Relaxed structures: amorphous Zn70In17Mg13 oxide

A learned potential made each cell by melting and quenching, and DFT then relaxed it at 0 K.

A cell of the glass, with its volume free (In8Mg6O51Zn33), relaxed in r2SCAN+rVV10:
98
Lattice="10.7497 0 0 0 10.7497 0 0 0 10.7497" pbc="T T T"
Zn 1.473 2.902 0.015
O 0.197 8.794 0.007
O 3.413 8.047 0.199
Mg 7.486 5.238 0.29
O 8.962 6.497 0.397
Zn 4.593 4.404 0.58
O 7.573 9.372 0.681
Zn 9.502 10.009 0.728
O 4.575 10.694 0.945
Zn 1.673 8.208 1.16
O 0.606 4.147 1.275
O 1.809 1.536 1.495
Mg 7.568 2.545 1.527
O 6.346 6.53 1.458
Zn 4.65 7.385 1.519
In 3.966 1.765 1.619
Mg 7.912 7.671 1.631
Zn 9.913 5.448 1.781
O 3.748 5.57 1.943
Zn 6.196 10.18 1.872
O 5.526 3.224 2.039
Zn 1.858 5.425 2.025
O 8.067 4.439 2.062
O 0.651 6.88 2.226
Zn 1.221 0.021 2.527
O 10.183 10.072 2.533
O 9.417 2.136 2.574
Zn 6.317 4.996 2.718
O 6.981 0.95 2.754
In 0.615 2.701 2.846
O 2.195 9.167 2.823
O 5.324 8.664 3.078
Zn 8.786 0.435 3.304
O 8.669 7.999 3.393
Zn 10.638 8.273 3.397
O 4.033 1.166 3.717
Zn 8.726 3.587 3.712
Zn 3.877 4.769 3.723
O 2.029 3.966 3.787
O 10.005 5.011 3.902
In 3.818 9.874 3.851
O 1.152 1.114 4.327
Mg 5.864 1.972 4.267
O 6.762 5.75 4.397
Zn 8.663 6.446 4.407
Zn 5.715 7.35 4.529
O 7.496 3.002 4.998
O 4.528 3.44 4.994
O 4.018 6.319 4.998
Zn 0.707 4.782 5.093
O 8.98 0.074 5.238
In 2.744 2.273 5.26
O 0.603 8.512 5.297
Zn 7.42 9.747 5.395
Zn 0.157 10.454 5.366
O 6.313 0.605 5.786
Zn 7.478 4.694 5.925
In 2.581 7.526 5.922
O 3.52 9.408 5.889
O 6.565 8.252 6.078
Zn 8.049 1.561 6.211
O 1.146 3.345 6.372
Zn 4.539 4.802 6.352
O 8.845 6.154 6.359
O 1.172 6.091 6.455
Zn 10.412 7.357 6.617
O 3.455 1.472 7.115
O 0.56 0.291 7.198
Zn 2.54 10.549 7.245
Zn 10.745 2.144 7.349
O 6.257 4.909 7.348
Zn 5.351 0.67 7.427
Zn 5.131 8.561 7.375
Zn 7.827 7.302 7.511
O 8.772 2.519 7.698
O 3.776 7.22 7.751
O 3.578 4.517 8.046
In 1.503 4.707 8.084
O 9.678 8.192 8.212
Zn 3.903 2.723 8.715
In 6.962 3.434 8.718
Mg 5.149 5.989 8.659
O 5.645 1.939 8.805
O 6.512 7.458 8.832
O 5.244 9.916 8.756
O 2.255 9.574 8.891
In 0.113 9.87 8.909
O 0.557 3.047 9.099
Zn 2.524 7.573 9.212
O 1.158 6.255 9.414
Zn 9.525 2.31 9.696
Zn 6.688 9.085 9.791
Zn 10.243 7.107 9.912
O 9.736 0.467 10.006
O 5.865 4.824 10.021
Mg 3.816 9.844 10.137
O 8.094 3.28 10.461
O 3.418 2.979 10.638

A cell of the glass, with its volume free (In8Mg6O51Zn33), relaxed in r2SCAN+rVV10:
98
Lattice="10.7088 0 0 0 10.7088 0 0 0 10.7088" pbc="T T T"
O 1.227 5.328 0.008
Zn 2.941 1.713 0.381
O 9.41 4.243 0.578
Zn 2.713 6.574 0.581
Zn 8.726 8.745 0.566
O 1.007 1.954 0.831
O 6.484 4.521 0.758
Mg 10.13 6.23 0.919
O 3.81 0.129 1.114
Zn 0.567 3.813 1.105
O 9.046 10.492 1.269
O 7.005 1.607 1.499
Mg 4.61 4.643 1.459
Zn 7.939 3.321 1.555
O 3.799 2.922 1.718
O 8.514 7.287 1.745
Zn 10.694 0.628 1.76
O 0.904 9.503 1.836
Zn 7.368 5.804 1.858
Zn 5.127 1.443 1.961
O 3.368 5.963 2.278
Zn 2.63 10.054 2.558
Zn 7.991 0.359 2.777
O 0.12 6.394 2.81
Zn 2.311 2.574 2.913
O 1.015 3.931 3.038
Zn 4.578 7.182 3.059
O 8.154 4.408 3.205
Zn 0.126 8.285 3.176
O 6.319 6.665 3.29
O 9.639 1.283 3.483
Zn 1.854 5.677 3.457
O 3.843 8.842 3.508
Zn 7.854 7.803 3.585
O 1.909 0.883 3.734
Zn 10.012 4.73 3.752
O 7.047 9.734 3.779
O 4.762 1.255 3.864
Zn 5.235 10.094 4.233
Zn 6.72 5.073 4.596
O 9.371 8.38 4.649
O 4.814 4.55 4.671
O 1.119 9.102 4.76
In 0.102 0.226 4.911
Zn 8.811 2.404 4.928
Mg 5.363 2.723 4.923
O 2.041 6.432 5.222
In 3.06 1.137 5.506
O 7.149 3.097 5.539
In 3.062 8.331 5.514
Zn 8.08 9.644 5.484
O 9.975 3.891 5.591
O 7.635 6.231 5.823
O 4.118 10.079 5.896
O 8.976 0.647 6.019
O 2.621 3.232 6.154
In 0.152 7.693 6.175
In 3.596 5.227 6.257
O 1.185 0.943 6.607
Zn 0.731 3.128 6.644
O 4.864 1.723 6.656
O 4.506 7.141 6.672
Zn 8.805 5.034 6.775
Zn 6.441 7.355 6.774
O 6.895 9.329 6.969
O 1.879 8.41 7.284
Mg 5.358 10.585 7.387
In 6.641 2.792 7.529
O 10.1 6.315 7.566
O 9.931 9.162 7.618
Zn 3.689 2.727 7.817
Zn 1.081 10.06 7.834
In 8.573 0.015 8.041
O 5.078 4.189 7.959
O 2.543 5.658 8.094
O 7.877 4.232 8.436
Zn 3.255 7.56 8.428
O 0.275 3.493 8.502
O 6.742 1.027 8.554
Zn 0.69 5.436 8.71
Zn 9.08 7.625 8.7
O 7.1 7.019 8.807
O 4.566 9.361 8.755
Zn 6.27 8.732 9.153
O 2.742 2.574 9.414
O 9.422 1.416 9.46
Mg 0.76 1.757 9.491
Zn 9.275 3.415 9.482
In 6.178 5.256 9.457
Zn 2.946 4.493 9.605
O 1.514 10.609 9.621
O 7.808 9.601 9.8
Zn 3.424 9.895 10.166
O 10.166 7.711 10.322
O 2.59 8.111 10.268
O 4.302 5.578 10.434
Zn 7.879 0.768 10.602
Mg 0.883 8.995 10.608

A cell of the glass, with its volume free (In8Mg6O51Zn33), relaxed in r2SCAN+rVV10:
98
Lattice="10.6731 0 0 0 10.6731 0 0 0 10.6731" pbc="T T T"
O 0.362 0.264 0.226
O 6.576 1.968 0.336
Zn 1.976 5.392 0.432
Zn 4.342 7.807 0.379
Zn 2.202 10.258 0.47
Mg 5.339 0.406 0.679
O 9.251 2.795 0.759
Zn 0.54 2.296 0.906
O 8.021 7.108 1.006
Zn 9.976 7.28 1.026
O 0.304 5.645 1.333
O 3.444 6.358 1.3
O 5.524 9.076 1.29
O 6.089 4.973 1.382
Zn 7.496 8.924 1.593
In 7.456 3.413 1.711
O 8.251 0.076 1.978
Zn 10.219 10.488 2.048
O 2.726 9.991 2.369
O 10.525 8.597 2.451
In 4.277 4.978 2.582
O 5.157 0.664 2.741
O 0.499 1.411 2.67
Mg 7.216 6.317 2.681
O 3.292 3.099 3.007
O 8.48 4.822 3.006
Mg 4.57 9.505 2.959
Zn 2.453 1.191 3.114
In 10.528 4.978 3.15
Zn 1.564 8.762 3.237
Zn 7.07 0.764 3.339
O 6.786 2.727 3.584
O 7.638 8.049 3.589
Zn 4.879 2.205 3.895
O 5.94 5.482 3.984
Zn 9.51 7.919 4.068
O 3.127 5.739 4.33
O 0.524 3.656 4.517
Mg 0.166 1.802 4.562
Zn 7.422 4.254 4.62
O 10.518 6.381 4.721
O 4.953 8.526 4.656
Zn 2.513 3.878 4.898
O 1.794 0.82 5.074
O 2.041 8.618 5.062
Zn 6.825 8.989 5.072
O 6.816 0.316 5.183
O 9.796 9.38 5.306
In 4.825 6.499 5.354
O 4.042 2.739 5.588
In 1.698 6.666 5.825
Zn 8.605 0.105 5.91
Zn 0.903 9.949 5.976
O 9.702 1.651 6.122
Zn 3.678 9.109 6.053
O 8.427 4.357 6.237
Zn 10.409 4.545 6.207
Zn 2.877 1.475 6.575
O 1.739 4.713 6.582
Zn 5.124 3.44 6.954
O 5.694 5.357 6.953
O 3.617 7.28 6.955
O 7.437 9.364 6.996
Zn 8.297 2.584 7.134
Zn 9.516 8.468 7.078
O 4.079 10.638 7.085
Mg 6.081 0.307 7.199
O 0.552 7.444 7.393
O 6.472 2.199 7.583
Zn 7.576 5.471 7.612
O 0.116 10.097 7.785
Zn 0.121 1.364 7.949
O 1.861 2.175 8.064
O 8.4 7.137 8.168
O 10.305 4.603 8.374
Mg 1.546 4.161 8.467
In 4.303 5.882 8.51
O 9.128 1.888 8.83
Zn 10.151 6.44 8.802
O 4.382 3.713 8.873
Zn 1.823 7.725 8.888
In 7.064 8.639 8.982
Zn 4.002 10.209 8.987
O 2.379 5.847 9.227
O 5.932 10.378 9.235
Zn 6.159 2.996 9.414
O 7.473 4.509 9.389
O 5.624 7.123 9.595
Zn 10.413 9.562 9.614
Zn 3.071 2.441 9.726
Zn 9.293 3.708 9.7
O 2.996 8.839 9.932
O 0.169 7.738 10.06
O 8.51 9.573 10.182
O 3.609 0.819 10.503
In 8.389 0.931 10.555
O 1.634 3.474 10.553
Zn 6.915 5.958 10.551

A cell of the glass, with its volume free (In8Mg6O51Zn33), relaxed in r2SCAN+rVV10:
98
Lattice="10.7224 0 0 0 10.7224 0 0 0 10.7224" pbc="T T T"
O 5.95 1.124 0.132
In 0.916 5.31 0.091
O 9.581 5.061 0.24
O 3.47 9.543 0.269
Zn 8.365 6.631 0.406
O 9.09 1.934 0.614
O 1.451 7.333 0.742
O 2.733 1.398 0.857
O 2.426 4.226 1.141
O 0.452 10.285 1.065
O 4.462 6.4 1.223
O 6.613 3.743 1.257
Zn 8.65 3.675 1.344
In 10.279 8.494 1.408
Zn 6.096 5.501 1.708
In 3.171 8.098 1.772
Zn 9.787 0.664 1.851
Zn 6.003 1.95 1.857
Zn 6.816 8.767 1.915
Mg 3.787 0.091 2.015
O 7.434 6.804 2.115
O 8.499 9.739 2.171
Zn 2.833 2.682 2.414
Zn 3.339 5.31 2.491
O 5.044 9.175 2.69
O 4.432 1.661 3.005
O 10.191 7.372 3.11
O 9.036 4.139 3.167
O 2.538 9.794 3.242
Zn 8.727 6.126 3.431
O 7.001 1.507 3.497
O 2.775 7.009 3.555
O 9.99 0.963 3.811
O 1.617 2.21 3.776
Zn 8.171 10.698 3.851
Zn 1.228 0.286 3.977
O 3.581 4.35 4.135
Zn 7.861 2.973 4.208
Zn 0.816 6.922 4.313
In 10.596 3.065 4.529
In 4.029 8.777 4.481
Zn 5.363 1.622 4.757
O 0.469 5.105 4.992
Zn 2.589 3.019 5.316
O 8.089 6.424 5.267
In 3.129 5.925 5.458
O 8.13 9.912 5.611
O 4.833 7.148 5.676
O 8.853 3.354 5.776
Zn 9.448 5.242 5.961
Zn 9.956 10.153 6.024
O 1.007 10.64 5.971
O 3.983 1.997 6.117
O 1.628 7.355 6.12
Mg 8.266 8.073 6.253
O 3.78 9.619 6.33
O 6.543 1.564 6.361
O 0.919 2.837 6.443
Zn 6.417 6.167 6.392
Zn 1.955 9.157 6.842
O 3.009 4.594 7.035
Mg 7.552 2.99 7.137
O 6.275 4.446 7.091
Zn 4.689 3.433 7.196
Zn 7.119 10.719 7.236
O 9.869 8.527 7.252
Zn 4.184 0.565 7.393
Zn 1.226 1.283 7.461
Zn 5.013 8.405 7.466
O 6.909 7.767 7.587
Mg 1.032 4.369 7.668
Zn 0.361 7.097 7.738
O 9.994 5.406 7.804
O 5.479 10.19 8.29
Mg 3.556 5.515 8.63
O 2.828 1.178 8.696
O 1.416 9.116 8.755
O 8.219 10.459 8.843
O 4.164 7.302 8.896
Zn 10.082 9.653 8.91
O 0.115 0.762 9.005
O 1.658 6.056 8.96
O 8.059 3.032 9.053
Zn 8.655 4.989 9.073
Mg 7.633 8.616 9.226
O 4.488 3.887 9.297
O 0.974 3.502 9.521
Zn 10.088 2.392 9.705
Zn 2.433 7.813 9.705
Zn 6.319 3.803 9.972
O 7.007 5.737 9.963
Zn 7.716 1.115 10.097
In 2.924 2.81 10.108
Zn 5.486 6.992 10.243
Zn 5.22 10.154 10.208
In 1.783 10.715 10.227
O 9.328 8.097 10.253
O 6.385 8.627 10.717

A cell of the glass, with its volume free (In8Mg7O52Zn33), relaxed in r2SCAN+rVV10:
100
Lattice="10.6476 0 0 0 10.6476 0 0 0 10.6476" pbc="T T T"
O 7.142 2.65 0.032
Zn 8.501 4.079 0.009
Zn 1.18 5.411 0.098
O 2.561 6.675 0.732
Zn 7.131 6.284 0.999
Zn 0.906 2.486 1.131
O 8.341 7.781 1.184
Zn 2.778 0.015 1.323
O 7.566 0.086 1.315
Mg 3.964 5.302 1.351
O 4.755 0.05 1.5
In 6.135 1.693 1.615
O 9.757 1.861 1.555
O 0.875 4.303 1.687
O 8.081 4.649 2.026
Zn 9.892 5.33 1.998
In 9.974 10.47 1.989
O 5.553 6.399 2.107
In 5.186 8.62 2.076
O 2.477 1.741 2.157
Zn 1.795 7.861 2.218
O 5.147 3.419 2.254
O 1.287 9.846 2.353
O 0.173 6.873 2.817
Zn 8.896 2.886 2.977
Zn 8.837 7.612 2.991
Zn 6.326 4.74 3.109
O 3.09 5.108 3.103
O 3.452 8.218 3.111
Zn 3.516 3.167 3.185
Zn 7.376 10.459 3.38
O 7.346 1.755 3.462
O 9.031 9.454 3.501
Mg 1.26 4.608 3.7
In 1.858 0.819 3.986
Zn 3.86 6.551 4.008
O 6.05 9.208 4.03
O 9.959 4.023 4.186
O 2.127 2.905 4.519
O 10.526 0.828 4.565
O 8.54 6.796 4.69
Zn 0.119 7.036 4.726
O 6.645 4.292 4.931
Zn 6.888 2.341 5.263
Zn 9.696 9.895 5.304
Zn 4.758 10.086 5.366
O 2.898 10.478 5.439
O 1.404 5.732 5.54
O 5.016 6.633 5.466
Zn 10.329 2.461 5.551
In 8.574 4.884 5.653
In 6.937 7.884 5.693
O 0.207 8.428 6.006
O 5.696 1.075 6.116
Zn 2.201 3.946 6.175
O 8.543 2.771 6.295
O 8.162 9.538 6.394
Zn 5.65 4.946 6.57
Zn 1.639 9.721 6.663
Zn 4.134 7.537 6.868
O 3.911 3.936 7.016
O 5.505 8.976 7.019
O 0.788 2.954 7.085
O 6.991 6.336 7.162
O 9.733 5.568 7.348
In 0.835 6.835 7.398
Zn 6.672 10.507 7.371
Zn 4.853 2.231 7.467
O 2.498 8.176 7.516
O 6.358 3.474 7.903
O 0.304 10.506 7.894
Mg 7.944 2.368 8.11
Mg 9.14 9.64 8.158
Zn 10.608 4.177 8.43
Zn 0.494 1.675 8.479
Zn 8.37 6.161 8.549
Zn 3.505 4.904 8.644
O 4.374 6.653 8.708
O 7.843 0.447 8.785
O 1.591 5.281 8.802
Mg 6.186 7.364 8.928
O 8.2 8.112 9.077
O 4.586 1.282 9.15
O 9.492 2.796 9.298
O 0.614 7.914 9.356
In 2.815 7.737 9.618
Zn 5.901 3.892 9.735
Zn 0.911 9.963 9.735
O 6.992 5.576 9.89
Zn 4.776 10.283 10.035
O 1.52 1.669 10.126
Zn 3.279 2.32 10.062
O 2.794 9.704 10.265
O 4.026 4.08 10.361
Zn 9.709 7.561 10.406
Mg 8.651 1.259 10.524
O 9.825 5.549 10.489
O 5.724 8.652 10.523
Mg 7.66 9.289 10.641
O 9.775 10.086 10.562

A cell of the glass, with its volume free (In8Mg6O51Zn33), relaxed in r2SCAN+rVV10:
98
Lattice="10.6417 0 0 0 10.6417 0 0 0 10.6417" pbc="T T T"
O 1.397 5.121 0.341
In 3.175 8.575 0.33
Mg 5.448 6.495 0.436
O 9.516 7.295 0.423
Zn 6.149 3.332 0.832
Zn 5.724 10.264 0.796
O 4.272 3.212 1.043
O 9.222 2.647 1.132
O 7.452 9.46 1.101
O 10.392 10.564 1.101
In 8.393 0.7 1.348
O 1.77 1.889 1.274
Zn 8.406 6.01 1.25
O 6.693 5.261 1.437
Mg 10.438 8.65 1.482
O 6.361 1.442 1.592
O 1.61 7.891 1.569
O 3.938 10.149 1.638
Mg 3.647 1.478 1.811
O 4.479 7.372 1.848
Zn 1.078 5.822 2.072
O 9.769 5.592 2.607
Mg 0.402 1.368 2.716
Zn 9.196 3.703 2.762
Zn 4.671 8.929 3.035
Zn 1.822 8.962 3.245
Zn 6.388 4.963 3.339
Zn 3.525 6.417 3.318
O 8.966 0.59 3.489
Zn 6.108 1.907 3.498
O 2.102 4.995 3.529
O 10.468 8.512 3.455
O 4.145 1.832 3.625
O 7.475 3.365 3.729
O 1.484 0.164 3.981
O 10.436 2.812 3.997
Zn 3.485 3.639 4.098
Zn 7.688 10.053 4.122
In 9.348 6.936 4.241
O 3.247 8.168 4.22
O 4.723 5.18 4.252
O 6.003 9.285 4.333
O 7.424 6.163 4.499
Zn 0.761 4.256 4.835
Zn 3.009 0.885 5.036
Mg 8.608 2.119 4.968
In 10.495 9.901 5.097
O 6.621 1.262 5.316
Zn 6.544 7.649 5.275
O 8.578 8.681 5.386
O 10.487 5.884 5.542
O 3.328 2.675 5.879
Zn 7.488 4.766 6.012
Zn 5.712 10.305 6.121
O 9.676 0.797 6.232
Zn 5.301 2.443 6.205
Zn 4.627 5.739 6.198
Zn 3.376 8.436 6.16
O 1.046 8.832 6.448
Mg 1.136 6.876 6.496
O 3.769 10.333 6.499
O 8.738 3.387 6.59
O 2.979 6.526 6.659
O 5.333 7.674 6.729
O 0.93 3.911 6.845
O 5.756 4.302 6.776
Zn 10.491 2.392 6.99
Zn 9.837 5.012 7.275
O 8.14 6.265 7.25
Zn 8.219 8.16 7.289
Zn 2.562 3.17 7.565
O 6.997 9.848 7.57
In 8.814 0.249 8.05
O 5.035 1.758 8.064
Zn 3.481 0.337 8.426
Zn 0.722 8.758 8.407
O 0.929 6.8 8.466
Zn 5.258 3.638 8.614
Zn 2.804 6.175 8.629
Zn 5.415 8.144 8.616
O 9.4 9.001 8.696
Zn 6.153 0.524 8.93
O 10.23 1.666 8.853
O 3.476 4.367 8.85
Zn 7.555 5.632 8.979
O 2.377 1.868 9.097
O 9.405 4.846 9.247
O 1.977 9.724 9.536
O 4.868 9.848 9.623
O 6.824 3.903 9.689
O 4.046 7.136 9.738
O 7.799 1.031 9.759
In 8.773 2.963 9.764
O 6.781 7.217 9.773
Zn 0.058 6.084 10.009
Zn 8.188 8.498 10.229
In 0.957 0.806 10.273
In 2.568 3.502 10.608
